Relaxed surfaces of CrAlZnO4 (P4122)

Miller indices refer to the conventional cell with roughly a = 5.8 Å, c = 8.2 Å. A slab's termination, or an adsorbate's site, needn't be the most stable one. Unless it was free, the lattice is the bulk crystal's, which may come from another functional.

A (001) slab (16 Al, 16 Cr, 64 O and 16 Zn atoms), relaxed in r2SCAN:
112
Lattice="8.2155 0 0 0 8.2155 0 0 0 30.6107" pbc="T T F"
Zn 2.212 8.042 7.78
O 1.174 3.242 8.029
O 7.025 0.87 8.094
O 2.841 5.064 8.117
O 0.891 6.92 8.129
O 5.196 7.42 8.054
O 3.305 1.14 8.22
O 5.036 2.858 8.247
Cr 3.096 3.174 8.243
Cr 7.085 7.158 8.245
Al 5.247 1.025 8.341
Al 1.001 5.003 8.343
O 7.377 5.217 8.33
Zn 8.167 2.117 8.996
Zn 4.156 6.127 9.047
O 1.202 0.947 10.208
O 4.984 1.098 10.166
O 3.157 2.916 10.151
Cr 5.156 3.093 10.177
Al 7.179 5.086 10.166
O 0.893 5.212 10.176
O 7.264 7.031 10.161
Cr 1.018 7.18 10.232
Al 3.108 1.03 10.263
O 7.133 3.195 10.334
O 5.286 5.068 10.257
O 3.008 7.334 10.295
Zn 2.046 4.099 11.263
Zn 6.151 8.209 11.262
O 3.005 0.898 12.125
O 7.112 5.005 12.101
Cr 1.021 1.042 12.227
Al 7.198 3.101 12.229
O 5.294 3.174 12.189
Cr 5.138 5.145 12.239
Al 3.097 7.204 12.237
O 1.181 7.276 12.174
O 7.268 1.192 12.309
O 3.158 5.307 12.307
O 0.89 3.014 12.385
O 4.99 7.13 12.386
Zn 4.115 2.052 13.269
Zn 8.198 6.137 13.258
O 7.312 3.02 14.148
O 3.198 7.13 14.147
O 0.938 1.187 14.214
O 5.043 5.301 14.23
Cr 7.174 1.037 14.287
Al 0.999 3.097 14.284
O 2.909 3.165 14.341
Cr 3.065 5.147 14.289
Al 5.104 7.206 14.289
O 7.015 7.27 14.338
O 5.188 0.897 14.424
O 1.079 5.004 14.417
Zn 2.058 0.002 15.307
Zn 6.166 4.105 15.303
O 1.081 3.21 16.187
O 5.187 7.319 16.193
O 7.017 0.943 16.27
Al 5.107 1.011 16.326
Cr 3.066 3.071 16.323
Al 0.996 5.117 16.322
O 2.907 5.053 16.273
Cr 7.173 7.176 16.322
O 5.046 2.921 16.397
O 0.936 7.022 16.38
O 3.204 1.088 16.463
O 7.306 5.194 16.463
Zn 0.007 2.056 17.342
Zn 4.091 6.187 17.353
O 4.998 1.094 18.226
O 0.882 5.193 18.225
O 3.16 2.915 18.302
O 7.265 7.016 18.303
O 1.186 0.934 18.422
Al 3.09 1.007 18.381
Cr 5.129 3.065 18.384
O 5.289 5.047 18.437
Al 7.205 5.12 18.374
Cr 1.03 7.179 18.371
O 7.112 3.21 18.486
O 3.004 7.319 18.51
Zn 6.154 0.009 19.347
Zn 2.043 4.114 19.348
O 3.025 0.912 20.277
Al 7.215 3.078 20.348
O 7.116 4.989 20.315
Cr 1.048 1.014 20.434
O 0.876 3.01 20.444
O 5.309 3.16 20.402
Cr 5.126 5.143 20.379
O 3.156 5.292 20.449
O 5 7.112 20.434
Al 3.071 7.237 20.445
O 1.178 7.256 20.354
O 7.265 1.191 20.46
Zn 4.06 1.991 21.615
Zn 0.048 6.197 21.564
Al 1.139 3.083 22.269
O 3.269 7.106 22.281
Al 5.109 7.32 22.268
Cr 7.204 0.934 22.367
O 0.929 1.25 22.364
O 7.413 2.968 22.391
Cr 2.977 5.165 22.365
O 2.917 3.238 22.516
O 4.998 5.403 22.482
O 6.949 7.259 22.494
O 5.281 0.866 22.581
O 1.088 4.903 22.556
Zn 6.319 4.282 22.83

A (001) slab (16 Al, 16 Cr, 64 O and 16 Zn atoms), relaxed in r2SCAN with the first 50 atoms held:
112
Lattice="8.2155 0 0 0 8.2155 0 0 0 29.7263" pbc="T T F"
O 1.192 0.944 11.417
Al 3.1 1.008 11.359
Cr 5.143 3.072 11.359
O 5.3 5.052 11.417
Al 7.208 5.115 11.359
Cr 1.036 7.18 11.359
O 7.128 3.211 11.495
O 3.02 7.319 11.495
Zn 6.149 0 12.38
Zn 2.041 4.108 12.38
O 3.02 0.897 13.264
O 5.3 3.163 13.342
O 7.128 5.004 13.264
O 1.192 7.271 13.342
Cr 1.036 1.036 13.4
Al 7.208 3.1 13.4
Cr 5.143 5.143 13.4
Al 3.1 7.208 13.4
O 7.271 1.192 13.458
O 0.897 3.02 13.537
O 3.163 5.3 13.458
O 5.004 7.128 13.537
Zn 4.108 2.041 14.421
Zn 0 6.149 14.421
O 7.319 3.02 15.305
O 3.211 7.128 15.305
Cr 7.18 1.036 15.442
O 0.944 1.192 15.384
Al 1.008 3.1 15.442
Cr 3.072 5.143 15.442
O 5.052 5.3 15.384
Al 5.115 7.208 15.442
O 2.916 3.163 15.499
O 7.024 7.271 15.499
O 5.195 0.897 15.578
O 1.087 5.004 15.578
Zn 2.067 0 16.462
Zn 6.175 4.108 16.462
O 1.087 3.211 17.347
O 5.195 7.319 17.347
O 7.024 0.944 17.425
O 2.916 5.052 17.425
Al 5.115 1.008 17.483
O 5.052 2.916 17.541
Cr 3.072 3.072 17.483
Al 1.008 5.115 17.483
O 0.944 7.024 17.541
Cr 7.18 7.18 17.483
O 3.211 1.087 17.619
O 7.319 5.195 17.619
O 7.356 2.881 7.219
O 3.249 6.989 7.219
O 0.889 1.26 7.289
O 2.905 3.299 7.335
O 4.997 5.368 7.289
O 7.013 7.407 7.335
O 5.238 0.849 7.463
Cr 7.193 1.053 7.482
Al 1 3.084 7.455
O 1.131 4.956 7.463
Cr 3.085 5.161 7.482
Al 5.108 7.192 7.455
Zn 2.046 0.003 8.11
Zn 6.154 4.111 8.11
Al 5.06 1.035 9.287
O 7.039 0.972 9.304
Cr 3.1 3.06 9.309
O 1.117 3.232 9.298
Al 0.952 5.143 9.287
O 2.932 5.079 9.304
Cr 7.208 7.168 9.309
O 5.225 7.34 9.298
O 3.185 1.089 9.445
O 5.068 2.931 9.383
O 7.293 5.197 9.445
O 0.96 7.039 9.383
Zn 0.032 2.092 10.388
Zn 4.14 6.2 10.388
O 5.001 1.097 11.23
O 0.893 5.205 11.23
O 3.169 2.918 11.306
O 7.277 7.026 11.306
Zn 0.011 2.054 18.464
Zn 4.119 6.162 18.464
O 5.012 1.082 19.399
O 0.904 5.19 19.399
Al 3.117 1.016 19.514
O 3.158 2.912 19.487
Cr 5.132 3.059 19.516
Al 7.225 5.124 19.514
O 7.265 7.02 19.487
Cr 1.024 7.167 19.516
O 1.196 0.94 19.588
O 7.114 3.219 19.569
O 5.303 5.047 19.588
O 3.006 7.326 19.569
Zn 2.041 4.099 20.661
Zn 6.149 8.207 20.661
O 3.027 0.838 21.443
Al 7.259 3.021 21.384
O 7.135 4.946 21.443
Al 3.151 7.129 21.384
Cr 0.994 1.064 21.492
O 5.355 3.148 21.531
Cr 5.101 5.171 21.492
O 1.247 7.256 21.531
O 7.311 1.21 21.616
O 3.203 5.318 21.616
O 0.838 2.962 21.671
O 4.946 7.07 21.671
Zn 4.205 1.935 22.572
Zn 0.098 6.043 22.572

A (110) slab (16 Al, 16 Cr, 64 O and 16 Zn atoms), relaxed in r2SCAN:
112
Lattice="8.1654 0 0 0 8.2155 0 0 0 30.737" pbc="T T F"
Zn 5.106 4.111 7.788
O 4.301 0.903 8.127
O 1.97 3.245 8.059
O 0.071 4.97 8.059
O 5.906 7.312 8.127
O 6.238 2.816 8.177
O 3.969 5.4 8.176
O 7.956 1.099 8.339
Cr 0.097 3.039 8.262
Cr 1.944 5.176 8.262
O 2.25 7.116 8.339
Al 6.122 0.88 8.374
Al 4.085 7.336 8.374
Zn 3.026 1.988 9.064
Zn 7.181 6.228 9.064
Al 0.021 0.979 10.18
O 6.258 1.093 10.211
O 8.106 2.912 10.174
O 2.1 5.303 10.173
O 3.948 7.123 10.211
Al 2.02 7.236 10.18
O 1.913 0.911 10.297
Cr 6.133 3.057 10.273
Cr 4.073 5.158 10.272
O 0.128 7.305 10.297
O 4.149 3.171 10.358
O 6.057 5.045 10.358
Zn 5.103 0 11.322
Zn 1.021 4.108 11.285
O 0.066 0.941 12.12
O 1.975 7.274 12.12
O 5.99 3.214 12.217
O 4.217 5.002 12.217
Cr 2.038 1.037 12.272
Al 4.074 3.096 12.293
Al 6.133 5.119 12.293
Cr 0.003 7.178 12.272
O 4.02 1.207 12.384
O 2.18 3.026 12.415
O 8.027 5.19 12.415
O 6.186 7.008 12.384
Zn 7.154 2.054 13.311
Zn 3.053 6.161 13.311
O 3.949 3.028 14.207
O 6.258 5.187 14.207
O 2.099 1.197 14.261
Al 2.044 3.102 14.321
Al 8.163 5.114 14.321
O 8.107 7.019 14.261
Cr 4.081 1.043 14.357
O 0.137 3.21 14.396
O 1.904 5.006 14.396
Cr 6.126 7.172 14.357
O 6.067 0.941 14.506
O 4.14 7.274 14.506
Zn 1.021 0 15.377
Zn 5.103 4.108 15.36
O 1.984 3.166 16.231
O 0.057 5.049 16.231
O 4.22 0.898 16.341
O 5.987 7.317 16.341
Al 6.127 1.006 16.416
Cr 8.163 3.064 16.38
Cr 2.043 5.151 16.38
Al 4.08 7.21 16.416
O 8.031 1.08 16.53
O 6.182 2.911 16.476
O 4.025 5.304 16.476
O 2.175 7.136 16.53
Zn 3.071 2.054 17.426
Zn 7.136 6.162 17.426
O 6.263 1.082 18.322
O 3.944 7.133 18.322
Al 8.157 1.011 18.444
O 8.103 2.9 18.353
O 2.104 5.315 18.353
Al 2.05 7.204 18.444
O 1.907 0.894 18.52
Cr 6.121 3.07 18.465
Cr 4.086 5.145 18.465
O 0.134 7.321 18.52
O 4.149 3.167 18.617
O 6.058 5.049 18.617
Zn 1.021 4.108 19.415
Zn 5.103 0 19.452
O 0.067 0.937 20.379
O 5.996 3.197 20.44
O 4.211 5.018 20.44
O 1.975 7.278 20.379
Cr 2.051 1.05 20.464
O 2.176 3.015 20.526
O 8.031 5.2 20.526
Cr 8.156 7.165 20.464
O 4.024 1.196 20.564
Al 4.104 3.128 20.557
Al 6.103 5.087 20.557
O 6.184 7.02 20.563
Zn 7.109 2.12 21.673
Zn 3.098 6.096 21.673
O 3.874 3.009 22.398
Al 2.04 3.228 22.363
Al 0.002 4.988 22.363
O 6.333 5.207 22.398
Cr 4.18 1.068 22.475
Cr 6.027 7.147 22.475
O 2.155 1.292 22.561
O 0.219 3.204 22.61
O 1.823 5.011 22.61
O 8.052 6.924 22.56
O 6.053 0.862 22.678
O 4.154 7.353 22.678
Zn 1.018 0.003 22.949

A (111) slab (24 Al, 24 Cr, 96 O and 24 Zn atoms), relaxed in r2SCAN:
168
Lattice="8.2155 0 0 0 18.2808 0 0 0 25.2887" pbc="T T F"
O 4.754 5.865 7.318
O 0.655 15.184 7.311
O 3.499 1.182 7.427
O 6.874 1.46 7.487
O 7.612 10.209 7.528
O 2.738 10.639 7.487
Zn 2.274 2.438 7.694
O 1.388 5.931 7.668
O 5.492 15.051 7.676
Al 5.159 1.494 7.937
Al 3.183 6.076 7.874
Al 0.989 10.694 7.904
Al 7.293 15.121 7.886
Zn 7.91 0.096 8.291
Zn 3.845 9.365 8.263
O 5.234 3.132 8.495
Cr 7.119 3.168 8.55
O 1.162 12.339 8.466
O 3.203 16.851 8.531
O 0.923 3.172 8.605
Cr 0.943 7.65 8.598
O 7.321 7.692 8.554
Cr 3.069 12.285 8.569
Cr 5.059 16.67 8.615
Zn 5.987 6.347 8.669
O 2.993 7.676 8.661
O 5.012 12.303 8.708
Zn 1.911 15.38 8.689
O 7.061 16.76 8.696
Cr 7.201 9.501 9.245
Cr 3.08 0.269 9.343
O 5.055 0.318 9.291
O 0.981 9.491 9.332
Cr 1.037 5.042 9.39
Cr 5.142 14.076 9.401
O 1.089 0.491 9.523
O 7.264 4.853 9.48
O 3.008 5.186 9.475
O 3.159 14.023 9.526
O 7.144 14.315 9.511
O 5.193 9.613 9.55
Zn 0.007 12.742 9.909
Zn 4.12 3.695 9.962
O 2.91 2.134 10.279
O 7.333 2.373 10.286
O 1.208 6.786 10.294
Al 5.169 11.388 10.299
O 5.322 15.922 10.335
Al 1.02 2.248 10.379
Al 3.109 6.879 10.435
O 4.992 6.902 10.447
O 7.044 11.268 10.351
O 3.206 11.534 10.35
Al 7.211 15.949 10.452
O 0.883 16.053 10.479
Zn 6.18 0.853 10.854
Zn 2.07 10.014 10.869
O 0.894 3.973 11.104
Al 5.151 8.649 11.209
O 7.023 8.743 11.198
O 4.996 13.127 11.157
Al 1.02 17.757 11.24
O 2.914 17.871 11.18
Al 7.223 4.133 11.262
O 3.229 8.52 11.304
Al 3.111 13.219 11.269
O 7.33 17.65 11.326
O 5.343 4.099 11.372
O 1.218 13.249 11.396
Zn 8.201 7.331 11.775
Zn 4.094 16.403 11.761
O 1.091 1.254 11.962
O 5.206 10.411 11.964
Cr 3.089 1.329 12.122
O 3.176 6.036 12.112
Cr 7.194 10.456 12.132
O 7.156 5.736 12.233
Cr 5.166 5.927 12.164
Cr 1.063 15.039 12.18
O 7.278 15.181 12.17
O 5.063 1.314 12.34
O 3.041 14.873 12.28
O 0.96 10.464 12.378
Zn 2.015 4.568 12.643
Zn 6.122 13.645 12.645
O 5.068 7.749 12.911
O 0.955 16.899 12.949
O 7.149 3.341 13.009
O 3.17 3.033 13.119
Cr 5.171 3.174 13.109
Cr 1.058 12.286 13.125
O 3.049 12.477 13.056
Cr 3.087 7.758 13.157
O 7.284 12.178 13.177
Cr 7.197 16.884 13.166
O 1.099 7.802 13.324
O 5.199 16.959 13.327
Zn 8.202 1.81 13.527
Zn 4.094 10.882 13.513
O 5.326 4.965 13.893
O 1.235 14.114 13.917
Al 5.128 0.456 14.049
O 3.222 0.563 13.963
Al 7.219 4.995 14.02
O 7.337 9.694 13.985
Al 3.115 14.081 14.026
O 7.021 0.343 14.109
O 0.889 5.086 14.131
O 2.915 9.47 14.091
Al 1.044 9.565 14.079
O 5.002 14.24 14.184
Zn 6.177 8.199 14.42
Zn 2.072 17.36 14.434
O 4.991 2.16 14.809
Al 3.103 2.264 14.836
O 0.884 11.311 14.842
O 7.314 6.679 14.939
O 2.937 6.945 14.938
Al 7.216 11.334 14.854
Al 5.128 15.965 14.91
O 1.214 2.291 14.953
Al 1.062 6.825 14.99
O 5.316 11.427 14.994
O 3.225 15.84 15.003
O 7.018 16.08 15.01
Zn 0.012 14.518 15.326
Zn 4.114 5.471 15.38
O 1.085 8.6 15.739
O 3.036 3.898 15.778
O 7.267 4.19 15.763
O 7.116 13.027 15.814
O 3.156 13.36 15.808
O 5.197 17.722 15.766
Cr 1.035 4.138 15.887
Cr 5.145 13.171 15.899
Cr 7.187 17.944 15.946
Cr 3.093 8.712 16.044
O 5.089 8.723 15.956
O 0.947 17.895 15.998
O 2.954 1.453 16.593
Zn 6.018 2.833 16.599
O 0.904 5.91 16.581
O 7.101 10.537 16.628
Zn 1.88 11.867 16.62
Cr 0.951 1.543 16.674
Cr 7.177 5.928 16.72
O 3.213 10.522 16.734
Cr 5.051 10.563 16.691
Cr 3.011 15.045 16.739
O 5.031 15.041 16.683
O 7.311 1.362 16.758
O 5.27 5.875 16.823
O 1.126 15.081 16.794
Zn 7.953 8.848 17.026
Zn 3.802 18.118 16.997
Al 3.185 3.092 17.403
Al 5.097 7.519 17.385
Al 7.291 12.137 17.415
Al 1.051 16.719 17.352
O 1.384 3.162 17.612
O 5.496 12.283 17.621
Zn 6.382 15.775 17.595
O 6.845 7.574 17.802
O 3.504 8.004 17.761
O 2.766 16.753 17.802
O 7.606 17.031 17.862
O 4.762 3.029 17.978
O 0.647 12.348 17.97
